Relaxed structures from a DFT study of a vacancy of P next to interstitial H in GaP (F-43m)

They can include metastable forms and reference structures, such as a clean host or a free molecule. Learned potentials proposed many of the starting structures, and made any amorphous part.

A periodic cell (Ga128HP127, charge +2), relaxed in DD-r2SCAN (10.7% exact exchange):
256
Lattice="-10.888 10.888 10.888 10.888 -10.888 10.888 10.888 10.888 -10.888" pbc="T T T"
P 9.526 9.528 -6.81
Ga 8.164 8.167 -5.457
Ga 10.882 10.889 -5.451
Ga 8.159 13.613 -5.447
Ga 5.443 16.329 -5.441
P 9.526 6.805 -4.092
P 6.802 9.53 -4.097
P 6.801 14.965 -4.076
Ga 8.179 5.416 -2.755
Ga 10.915 8.152 -2.756
Ga 16.332 2.722 -2.716
Ga 13.617 5.438 -2.73
Ga 5.421 8.194 -2.749
Ga 2.726 10.896 -2.717
Ga 8.138 10.91 -2.749
Ga 5.435 13.606 -2.717
P 1.36 1.361 -1.361
P 12.248 1.361 -1.361
P 17.691 1.365 -1.356
P 4.079 4.082 -1.364
P 9.525 4.078 -1.364
P 14.97 4.084 -1.361
P 6.766 6.787 -1.388
P 12.254 6.806 -1.364
P 9.544 9.566 -1.388
P 4.081 14.972 -1.362
P 1.36 17.692 -1.361
P 4.098 9.536 -1.345
P 6.795 12.233 -1.345
Ga 8.407 7.924 -0.267
Ga 0.001 0.002 0.005
Ga 16.331 0.001 0.004
Ga 2.721 2.717 0.001
Ga 8.173 2.701 -0.008
Ga 13.613 2.718 -0.004
Ga 5.452 5.402 0.009
Ga 10.914 5.418 -0.019
Ga 2.695 8.194 -0.022
Ga 5.486 10.846 0.043
Ga 2.726 13.606 -0.008
Ga 0.002 16.329 -0.001
H 6.425 9.907 0.981
P 4.055 6.787 1.323
P 1.359 -1.362 1.361
P 6.804 -1.361 1.361
P 12.247 -1.36 1.362
P 17.692 -1.361 1.361
P 4.079 1.356 1.36
P 9.529 1.356 1.361
P 14.969 1.362 1.362
P 20.413 1.361 1.36
P 1.35 4.076 1.353
P 6.803 4.056 1.36
P 12.252 4.079 1.367
P 9.536 6.796 1.388
P 1.347 9.53 1.359
P 4.098 12.233 1.352
P 1.367 14.965 1.358
P -1.359 17.69 1.36
Ga 5.442 -2.72 2.719
Ga 10.887 -2.718 2.723
Ga 16.33 -2.719 2.72
Ga 2.718 -0.004 2.723
Ga 8.166 -0.005 2.723
Ga 13.607 0.001 2.72
Ga 19.051 0.002 2.72
Ga -0.009 2.718 2.726
Ga 5.435 2.701 2.73
Ga 10.887 2.714 2.721
Ga 16.33 2.724 2.72
Ga 2.688 5.416 2.736
Ga 8.155 5.401 2.711
Ga 13.617 5.444 2.721
Ga -0.014 8.167 2.721
Ga 10.93 8.177 2.711
Ga 2.695 10.91 2.695
Ga -0.004 13.613 2.716
Ga 5.421 13.637 2.695
Ga 2.718 16.335 2.716
Ga -0.001 19.053 2.718
Ga 5.177 7.924 2.964
Ga 8.407 11.155 2.964
P 6.804 -4.078 4.083
P 12.248 -4.08 4.082
P 4.082 -1.36 4.081
P 9.529 -1.36 4.086
P 14.968 -1.359 4.08
P 1.359 1.361 4.082
P 6.805 1.356 4.085
P 12.248 1.362 4.084
P 17.691 1.364 4.08
P -1.365 4.084 4.082
P 4.079 4.078 4.082
P 9.527 4.082 4.084
P 14.97 4.083 4.084
P -4.085 6.802 4.086
P 1.351 6.805 4.083
P 6.832 6.796 4.092
P 12.25 6.805 4.084
P -1.366 9.528 4.083
P 9.535 9.5 4.092
P 4.055 9.566 4.101
P 1.356 12.252 4.082
P 6.766 12.277 4.101
P -1.362 14.972 4.08
P 4.079 14.975 4.082
P 1.36 17.694 4.08
Ga 5.443 -5.437 5.439
Ga 10.892 -5.434 5.449
Ga 16.331 -5.439 5.437
Ga 2.726 -2.726 5.436
Ga 8.166 -2.718 5.443
Ga 13.606 -2.715 5.441
Ga 5.442 -0.005 5.446
Ga 10.89 0.001 5.447
Ga 16.324 0.008 5.433
Ga 2.713 2.715 5.45
Ga 8.164 2.714 5.444
Ga 13.607 2.724 5.443
Ga -0.011 5.439 5.449
Ga 10.887 5.444 5.444
Ga -2.726 8.165 5.443
Ga -5.44 10.89 5.446
Ga -0.008 10.889 5.439
Ga -2.719 13.606 5.436
Ga 2.72 13.612 5.438
Ga 0.004 16.327 5.434
Ga 5.424 5.418 5.471
Ga 2.688 8.152 5.472
Ga 8.155 8.177 5.487
Ga 5.452 10.88 5.486
P 6.796 -6.795 6.812
P 12.249 -6.802 6.806
P 4.083 -4.081 6.803
P 9.526 -4.08 6.805
P 14.967 -4.082 6.801
P 1.367 -1.353 6.795
P 6.805 -1.36 6.804
P 12.255 -1.358 6.812
P -1.363 1.364 6.801
P 4.082 1.361 6.804
P 9.527 1.362 6.805
P 14.969 1.362 6.804
P 1.357 4.082 6.806
P 6.81 4.079 6.809
P 12.246 4.085 6.803
P -6.806 6.804 6.805
P -1.365 6.806 6.805
P 4.079 6.806 6.811
P 9.527 6.805 6.806
P -4.084 9.526 6.804
P 1.35 9.535 6.812
P 6.803 9.528 6.833
P 12.252 9.521 6.809
P -6.806 12.249 6.804
P -1.363 12.249 6.803
P 4.079 12.253 6.806
P -4.092 14.964 6.795
P 1.361 14.97 6.802
Ga 10.893 -8.158 8.173
Ga 8.169 -5.436 8.171
Ga 13.608 -5.438 8.164
Ga 5.448 -2.722 8.162
Ga 10.884 -2.715 8.163
Ga 2.727 -0.001 8.166
Ga 8.163 0.002 8.164
Ga -0.007 2.724 8.164
Ga 5.439 2.718 8.17
Ga 10.886 2.724 8.164
Ga -2.729 5.447 8.163
Ga 2.713 5.438 8.173
Ga 8.164 5.444 8.174
Ga 13.607 5.446 8.164
Ga -5.446 8.168 8.164
Ga -0.009 8.162 8.171
Ga 5.435 8.159 8.187
Ga 10.887 8.167 8.174
Ga -8.163 10.892 8.17
Ga -2.722 10.884 8.162
Ga 2.721 10.887 8.172
Ga 8.173 10.897 8.187
Ga -5.444 13.605 8.166
Ga 0.005 13.603 8.158
P 9.525 -6.803 9.528
P 6.804 -4.081 9.527
P 12.244 -4.082 9.524
P 4.088 -1.359 9.524
P 9.523 -1.359 9.525
P 1.361 1.365 9.524
P 6.805 1.362 9.526
P 12.248 1.362 9.526
P -1.363 4.087 9.524
P 4.082 4.084 9.527
P 9.527 4.083 9.527
P -4.085 6.808 9.525
P 1.359 6.807 9.528
P 6.805 6.803 9.533
P -6.807 9.526 9.526
P -1.363 9.528 9.527
P 4.079 9.529 9.532
P 9.529 9.527 9.533
P -4.085 12.244 9.524
Ga 8.166 -8.162 10.892
Ga 5.448 -5.446 10.887
Ga 10.88 -5.439 10.888
Ga 2.742 -2.729 10.88
Ga 8.164 -2.719 10.887
Ga 0.041 -0.008 10.897
Ga 5.448 0.001 10.888
Ga 10.876 0.008 10.881
Ga -2.75 2.749 10.866
Ga 2.727 2.722 10.889
Ga 8.163 2.724 10.887
Ga 5.442 5.442 10.893
Ga -5.452 5.455 10.881
Ga -0.006 5.451 10.888
Ga -8.169 8.168 10.887
Ga -2.725 8.168 10.887
Ga 2.718 8.166 10.892
Ga 8.166 8.165 10.893
Ga -5.445 10.884 10.888
Ga 0.001 10.883 10.887
P 6.804 -6.804 12.25
P 4.088 -4.085 12.249
P 9.522 -4.082 12.248
P 1.388 -1.36 12.248
P 6.804 -1.361 12.249
P -1.344 1.389 12.211
P 4.088 1.365 12.248
P 9.523 1.364 12.248
P -4.086 4.097 12.247
P 1.367 4.093 12.241
P 6.805 4.084 12.249
P -6.808 6.808 12.248
P -1.362 6.81 12.248
P 4.082 6.807 12.248
Ga 8.162 -5.443 13.611
Ga 5.448 -2.723 13.611
Ga 2.742 0.009 13.618
Ga 8.164 0.002 13.607
Ga 5.448 2.726 13.611
Ga 0.027 2.756 13.624
Ga 8.166 5.445 13.606
Ga -2.724 5.458 13.609
Ga 2.726 5.452 13.614
P 4.088 -1.361 14.973
P 1.366 1.365 14.97
P 6.804 1.361 14.969
P -1.362 4.092 14.971
P 4.083 4.085 14.97
P 6.804 6.806 14.966
Ga 2.729 -2.721 16.332
Ga 2.729 2.73 16.338
Ga 0.026 0.019 16.359
Ga -2.709 2.756 16.36
P -1.363 1.365 17.699

A periodic cell (Ga128HP127), relaxed in DD-r2SCAN (10.7% exact exchange):
256
Lattice="-10.888 10.888 10.888 10.888 -10.888 10.888 10.888 10.888 -10.888" pbc="T T T"
Ga 8.214 10.894 -8.191
P 9.657 9.493 -6.935
P 6.834 12.241 -6.817
Ga 8.239 8.161 -5.518
Ga 5.465 10.885 -5.463
Ga 5.438 16.334 -5.435
P 9.542 6.799 -4.099
P 6.858 9.52 -4.136
P 6.802 14.969 -4.08
P 4.067 17.687 -4.066
Ga 5.477 8.173 -2.756
Ga 5.44 2.731 -2.718
Ga 16.351 2.715 -2.711
Ga 8.171 5.446 -2.731
Ga 13.612 5.447 -2.737
Ga 10.9 8.167 -2.738
Ga 8.184 10.885 -2.744
Ga 5.451 13.592 -2.729
P 12.25 1.356 -1.351
P 4.106 4.143 -1.385
P 9.52 4.078 -1.362
P 14.976 4.086 -1.368
P 6.825 6.822 -1.373
P 12.248 6.8 -1.369
P 4.104 9.524 -1.382
P 9.542 9.529 -1.373
P 6.818 12.236 -1.372
P 4.084 14.94 -1.362
P 1.38 1.412 -1.333
P 6.775 1.353 -1.348
P 17.721 1.363 -1.341
Ga 5.395 0.006 0.025
Ga 10.882 0.002 0.01
Ga 16.35 0.002 0.008
Ga 8.148 2.722 0.003
Ga 13.614 2.726 -0.001
Ga 2.756 2.797 -0.034
Ga 10.886 5.441 -0.003
Ga 0.002 5.468 0.003
Ga 5.46 5.477 -0.004
Ga 2.731 8.175 -0.009
Ga 8.183 8.174 -0.005
Ga 13.605 8.164 -0.005
Ga 5.458 10.878 -0.007
Ga 2.723 13.577 -0.002
Ga 8.176 13.597 -0.005
Ga 5.454 16.29 -0.005
Ga 2.633 18.849 0.088
Ga 0.367 0.094 0.368
P 4.054 1.412 1.342
P 6.778 -1.36 1.362
P 12.248 -1.363 1.361
P 17.719 -1.36 1.36
P -1.333 1.411 1.381
P 9.517 1.366 1.364
P 14.98 1.366 1.359
P 1.36 4.111 1.361
P 6.8 4.098 1.36
P 12.248 4.083 1.361
P 4.091 6.825 1.363
P 9.532 6.807 1.361
P 14.965 6.807 1.361
P 1.36 9.527 1.361
P 6.819 9.527 1.362
P 12.248 9.525 1.361
P 4.093 12.228 1.362
P 1.36 14.93 1.361
P 6.812 14.946 1.367
P 4.101 17.618 1.399
H 1.36 19.172 1.362
Ga 2.354 0.094 2.355
Ga 0.088 18.849 2.633
Ga 5.388 -2.692 2.728
Ga 8.147 0.002 2.714
Ga 13.615 0.002 2.713
Ga 5.424 2.74 2.716
Ga 10.883 2.726 2.724
Ga 16.349 2.722 2.719
Ga 13.611 5.441 2.725
Ga 2.719 5.468 2.719
Ga 8.167 5.451 2.726
Ga -0.01 8.175 2.732
Ga 5.456 8.174 2.731
Ga 10.892 8.164 2.728
Ga 2.734 10.875 2.734
Ga 8.183 10.88 2.729
Ga -0.003 13.577 2.724
Ga 5.46 13.576 2.73
Ga 2.742 16.25 2.743
Ga -0.035 2.797 2.756
P 3.881 -1.291 3.882
P 6.772 -4.07 4.07
P 9.513 -1.364 4.07
P 14.983 -1.359 4.068
P 1.341 1.412 4.055
P 6.776 1.363 4.063
P 12.247 1.356 4.074
P -1.385 4.143 4.107
P 4.081 4.109 4.081
P 9.521 4.086 4.09
P 14.977 4.078 4.084
P 1.362 6.825 4.092
P 6.817 6.817 4.096
P 12.249 6.8 4.092
P -1.383 9.524 4.105
P 4.11 9.531 4.111
P 9.54 9.524 4.097
P 1.361 12.228 4.094
P 6.827 12.233 4.1
P -1.363 14.94 4.085
P 4.103 14.921 4.104
P 1.398 17.618 4.102
P -4.067 17.687 4.068
Ga 5.326 -0.008 5.327
Ga 10.884 -5.437 5.443
Ga 2.727 -2.692 5.389
Ga 8.141 -2.718 5.43
Ga 13.615 -2.714 5.426
Ga 0.025 0.006 5.395
Ga 10.88 -0.008 5.427
Ga -2.719 2.731 5.44
Ga 2.715 2.74 5.424
Ga 8.146 2.715 5.434
Ga 13.615 2.709 5.434
Ga 5.446 5.456 5.446
Ga -5.436 16.334 5.439
Ga 5.443 16.328 5.444
Ga 10.885 5.447 5.459
Ga -0.004 5.477 5.461
Ga -2.757 8.173 5.478
Ga 2.73 8.174 5.457
Ga 8.179 8.17 5.469
Ga 13.597 8.167 5.46
Ga -5.464 10.885 5.466
Ga -0.008 10.878 5.459
Ga 5.489 10.877 5.49
Ga -2.73 13.592 5.451
Ga 2.73 13.576 5.461
Ga -0.006 16.289 5.455
P 6.733 -1.349 6.733
P 6.808 -6.804 6.809
P 12.249 -6.79 6.81
P 4.07 -4.07 6.773
P 9.513 -4.071 6.793
P 14.982 -4.066 6.785
P 1.362 -1.36 6.779
P 12.247 -1.361 6.791
P 9.51 1.345 6.783
P 14.982 1.348 6.791
P -1.349 1.353 6.776
P 4.063 1.363 6.777
P 1.359 4.098 6.801
P 6.801 4.084 6.802
P 12.243 4.058 6.798
P -1.373 6.822 6.826
P 4.095 6.817 6.817
P 9.539 6.818 6.837
P 1.362 9.527 6.82
P -6.818 12.241 6.835
P -1.373 12.236 6.819
P 4.099 12.233 6.827
P 1.366 14.946 6.813
P -4.081 14.969 6.803
P -4.137 9.52 6.858
P 6.876 9.539 6.877
Ga 13.613 -5.411 8.149
Ga 5.429 -2.718 8.142
Ga 2.713 0.002 8.148
Ga 8.12 -0.011 8.12
Ga 0.002 2.722 8.149
Ga 5.433 2.715 8.147
Ga 10.879 2.688 8.149
Ga 10.893 -8.148 8.186
Ga 8.163 -5.432 8.164
Ga 10.878 -2.714 8.154
Ga 13.617 -0.01 8.152
Ga -2.732 5.446 8.171
Ga 8.166 5.44 8.167
Ga 13.615 5.402 8.156
Ga 2.725 5.451 8.168
Ga -5.518 8.161 8.24
Ga -0.006 8.174 8.184
Ga 5.468 8.17 8.18
Ga 10.881 8.196 8.222
Ga -8.192 10.894 8.215
Ga -2.745 10.885 8.185
Ga 2.728 10.88 8.183
Ga -0.006 13.597 8.177
Ga 8.283 10.88 8.284
P 9.528 -6.779 9.529
P 6.792 -4.071 9.514
P 12.247 -4.063 9.519
P 4.069 -1.364 9.513
P 9.499 -1.357 9.5
P 6.782 1.345 9.511
P 12.247 1.34 9.517
P 1.363 1.366 9.518
P 9.506 4.033 9.506
P -1.362 4.078 9.52
P 4.09 4.086 9.522
P 12.211 6.73 9.508
P -4.1 6.799 9.543
P 1.361 6.807 9.533
P 6.837 6.818 9.54
P -1.374 9.529 9.543
P 4.096 9.524 9.541
P -6.936 9.494 9.658
P 9.728 9.597 9.729
Ga 8.185 -8.148 10.894
Ga 5.442 -5.437 10.885
Ga 8.153 -2.714 10.879
Ga 0.009 0.002 10.883
Ga 5.426 -0.008 10.881
Ga 10.875 -0.013 10.876
Ga 2.723 2.726 10.883
Ga 8.148 2.688 10.88
Ga -0.004 5.441 10.887
Ga 5.458 5.447 10.886
Ga 10.867 5.362 10.868
Ga -2.739 8.167 10.901
Ga 2.727 8.164 10.893
Ga 8.221 8.196 10.882
P 9.518 -4.063 12.248
P 6.79 -1.361 12.248
P 9.516 1.34 12.248
P 4.073 1.356 12.248
P 1.36 4.083 12.249
P 6.797 4.058 12.244
P 9.507 6.73 12.212
P -1.37 6.8 12.249
P 4.091 6.8 12.25
P 6.809 -6.79 12.25
P -1.352 1.356 12.251
Ga 8.149 -5.412 13.614
Ga 5.425 -2.714 13.615
Ga 2.712 0.002 13.616
Ga 8.151 -0.01 13.618
Ga -0.002 2.726 13.615
Ga 5.433 2.708 13.615
Ga -2.738 5.447 13.613
Ga 2.725 5.441 13.612
Ga 8.155 5.401 13.616
Ga -0.006 8.164 13.606
Ga 5.46 8.167 13.598
P 6.784 -4.066 14.983
P 4.067 -1.359 14.983
P 6.791 1.348 14.983
P 1.358 1.366 14.981
P -1.369 4.086 14.977
P 4.083 4.078 14.978
P 1.36 6.807 14.965
Ga 2.719 2.722 16.35
Ga 0.007 0.002 16.35
Ga -2.712 2.715 16.351
P 1.359 -1.36 17.72
P -1.342 1.363 17.722

A periodic cell (Ga128HP127, charge -1, net moment 1 μB), relaxed in DD-r2SCAN (10.7% exact exchange):
256
Lattice="-10.888 10.888 10.888 10.888 -10.888 10.888 10.888 10.888 -10.888" pbc="T T T"
Ga 8.204 10.889 -8.173
P 9.567 9.493 -6.846
P 6.823 12.245 -6.811
Ga 8.19 8.161 -5.469
Ga 13.59 8.178 -5.511
Ga 5.456 10.889 -5.453
Ga 5.436 16.335 -5.437
P 9.529 6.794 -4.085
P 14.954 6.819 -4.116
P 6.822 9.523 -4.1
P 12.245 9.524 -4.107
P 4.088 12.244 -4.089
P 6.801 14.972 -4.08
P 4.075 17.688 -4.071
Ga 5.448 2.732 -2.726
Ga 16.355 2.711 -2.711
Ga 8.168 5.444 -2.722
Ga 13.615 5.446 -2.737
Ga 5.456 8.172 -2.734
Ga 10.894 8.165 -2.737
Ga 8.175 10.889 -2.734
Ga 5.443 13.606 -2.721
Ga 2.712 16.329 -2.701
P 6.806 1.368 -1.365
P 4.108 4.137 -1.387
P 9.528 4.081 -1.359
P 14.979 4.083 -1.367
P 6.818 6.819 -1.364
P 12.251 6.802 -1.369
P 4.091 9.528 -1.369
P 9.537 9.53 -1.369
P 6.811 12.244 -1.366
P 4.08 14.957 -1.358
P 12.253 1.348 -1.346
P 1.402 1.391 -1.349
P 17.723 1.355 -1.341
P 1.37 17.685 -1.326
Ga 10.883 -0.004 0.012
Ga 16.352 -0.004 0.01
Ga 8.161 2.726 0.001
Ga 13.616 2.724 0
Ga 2.762 2.779 -0.041
Ga 10.891 5.444 -0.002
Ga 0.005 5.451 0.004
Ga 5.458 5.469 0
Ga 2.727 8.171 -0.005
Ga 8.179 8.174 -0.002
Ga 13.608 8.164 -0.006
Ga 5.452 10.885 -0.002
Ga 2.719 13.598 0.002
Ga 5.423 16.329 0.01
Ga 0.425 0.051 0.369
P 4.07 1.391 1.32
P 12.25 -1.366 1.364
P 17.716 -1.364 1.365
P -1.32 1.373 1.379
P 9.519 1.363 1.366
P 14.98 1.363 1.36
P 1.363 4.091 1.359
P 6.802 4.092 1.361
P 12.249 4.082 1.362
P 4.088 6.818 1.365
P 9.53 6.805 1.362
P 14.968 6.804 1.36
P 1.364 9.531 1.357
P 6.814 9.528 1.364
P 12.245 9.522 1.36
P 4.09 12.24 1.364
P 1.358 14.95 1.364
P 6.802 14.963 1.362
P 4.048 17.685 1.352
H 1.041 19.477 1.68
Ga 2.353 0.051 2.297
Ga 5.371 -2.705 2.708
Ga 8.144 -0.005 2.711
Ga 13.614 0.002 2.717
Ga 5.422 2.721 2.705
Ga 10.883 2.725 2.726
Ga 16.345 2.722 2.722
Ga 8.165 5.447 2.726
Ga 13.61 5.443 2.726
Ga 2.718 5.451 2.717
Ga 0.003 8.17 2.719
Ga 5.454 8.17 2.732
Ga 10.889 8.163 2.729
Ga 2.736 10.881 2.733
Ga 8.177 10.884 2.731
Ga -0.001 13.593 2.723
Ga 5.453 13.597 2.731
Ga 2.718 16.314 2.729
Ga 0 18.91 2.722
Ga -0.033 2.767 2.754
P 3.869 -1.306 3.873
P 1.342 1.374 4.042
P 6.77 -4.066 4.065
P 9.513 -1.363 4.074
P 14.979 -1.358 4.073
P 6.773 1.354 4.064
P 12.248 1.359 4.079
P -1.38 4.129 4.102
P 4.079 4.09 4.077
P 9.52 4.084 4.092
P 14.975 4.08 4.083
P 1.365 6.816 4.087
P 6.815 6.813 4.097
P 12.248 6.801 4.092
P -1.359 9.527 4.081
P 4.11 9.532 4.109
P 9.536 9.525 4.096
P 1.367 12.238 4.088
P 6.82 12.241 4.098
P -1.37 14.939 4.092
P 4.088 14.954 4.086
P 1.342 17.608 4.13
P -4.082 17.682 4.081
Ga 5.312 -0.024 5.316
Ga 10.884 -5.441 5.444
Ga 16.332 -5.444 5.442
Ga 8.138 -2.721 5.429
Ga 13.612 -2.714 5.431
Ga 0.006 0.001 5.406
Ga 10.879 -0.004 5.432
Ga -2.722 2.73 5.444
Ga 2.704 2.715 5.414
Ga 8.143 2.711 5.433
Ga 13.609 2.719 5.443
Ga 5.442 5.445 5.442
Ga -2.723 8.172 5.445
Ga -5.449 10.885 5.448
Ga 0.003 10.882 5.449
Ga -2.727 13.591 5.449
Ga 5.44 16.332 5.439
Ga 10.884 5.448 5.463
Ga -0.002 5.466 5.456
Ga 2.732 8.169 5.452
Ga 8.181 8.167 5.472
Ga 13.601 8.166 5.462
Ga 5.491 10.878 5.491
Ga 2.734 13.594 5.452
Ga -0.008 16.277 5.477
P 6.731 -1.349 6.732
P 6.807 -6.804 6.807
P 12.249 -6.796 6.808
P 9.513 -4.075 6.795
P 14.974 -4.069 6.792
P 12.245 -1.36 6.795
P -1.355 1.357 6.787
P 4.062 1.355 6.775
P 9.512 1.353 6.79
P 1.361 4.088 6.796
P 6.803 4.084 6.803
P 12.248 4.075 6.808
P -1.367 6.817 6.818
P 4.096 6.811 6.814
P 9.545 6.822 6.84
P -4.083 9.525 6.804
P 1.365 9.525 6.814
P -1.36 12.238 6.812
P 4.099 12.239 6.82
P -6.801 12.256 6.803
P 1.367 14.935 6.828
P -4.078 14.972 6.8
P 6.877 9.539 6.878
Ga 5.43 -2.723 8.139
Ga 2.711 -0.004 8.146
Ga 8.119 -0.01 8.119
Ga 5.432 2.711 8.143
Ga 10.905 -8.167 8.187
Ga 8.168 -5.443 8.167
Ga 13.61 -5.419 8.152
Ga 10.878 -2.718 8.156
Ga 13.611 -0.003 8.158
Ga 0 2.722 8.153
Ga 10.879 2.709 8.157
Ga -2.729 5.447 8.173
Ga 2.724 5.444 8.162
Ga 8.171 5.444 8.17
Ga -5.45 8.17 8.172
Ga -0.003 8.172 8.178
Ga 5.471 8.165 8.18
Ga 10.902 8.183 8.239
Ga -8.15 10.899 8.182
Ga -2.727 10.885 8.171
Ga 2.731 10.882 8.178
Ga 0.001 13.59 8.184
Ga 8.293 10.864 8.298
P 9.532 -6.798 9.531
P 6.796 -4.077 9.513
P 12.245 -4.07 9.522
P 4.074 -1.364 9.513
P 9.5 -1.356 9.5
P 1.362 1.363 9.518
P 6.789 1.351 9.511
P 12.246 1.352 9.52
P -1.361 4.08 9.523
P 4.088 4.083 9.519
P 9.524 4.066 9.522
P -4.095 6.8 9.534
P 1.362 6.804 9.529
P 6.838 6.819 9.543
P -6.806 9.52 9.528
P -1.369 9.526 9.539
P 4.096 9.524 9.536
P 9.737 9.582 9.74
Ga 8.196 -8.173 10.905
Ga 5.447 -5.444 10.886
Ga 8.157 -2.719 10.877
Ga 0.005 0.002 10.884
Ga 5.432 -0.006 10.879
Ga 10.877 -0.007 10.874
Ga -2.721 2.719 10.888
Ga 2.721 2.724 10.882
Ga 8.158 2.706 10.876
Ga -0.005 5.443 10.888
Ga 5.459 5.446 10.883
Ga 10.881 5.426 10.892
Ga -2.741 8.166 10.896
Ga 2.727 8.164 10.889
Ga 8.233 8.178 10.908
Ga -5.46 10.899 10.871
Ga -8.239 8.243 10.961
P 6.814 -6.801 12.248
P 9.523 -4.072 12.244
P 6.795 -1.363 12.245
P 4.067 1.348 12.245
P 9.521 1.35 12.243
P 6.781 4.047 12.243
P 1.36 4.082 12.248
P 4.09 6.802 12.247
P -4.11 9.527 12.244
P -1.357 1.359 12.25
P 9.48 6.72 12.268
P -1.37 6.801 12.25
Ga 8.153 -5.422 13.611
Ga 5.432 -2.716 13.613
Ga 2.71 -0.004 13.615
Ga 8.161 -0.006 13.607
Ga -0.004 2.725 13.615
Ga 5.426 2.702 13.609
Ga -2.741 5.448 13.614
Ga 2.724 5.444 13.607
Ga 8.133 5.389 13.618
Ga -0.007 8.163 13.609
Ga 5.459 8.165 13.603
P 6.792 -4.071 14.976
P 4.07 -1.362 14.979
P 6.797 1.35 14.97
P 1.356 1.363 14.978
P -1.37 4.084 14.978
P 4.081 4.081 14.969
P 1.36 6.805 14.968
Ga 2.72 2.726 16.336
Ga 0.011 -0.005 16.354
Ga -2.712 2.711 16.355
P 1.365 -1.361 17.72
P -1.343 1.354 17.725
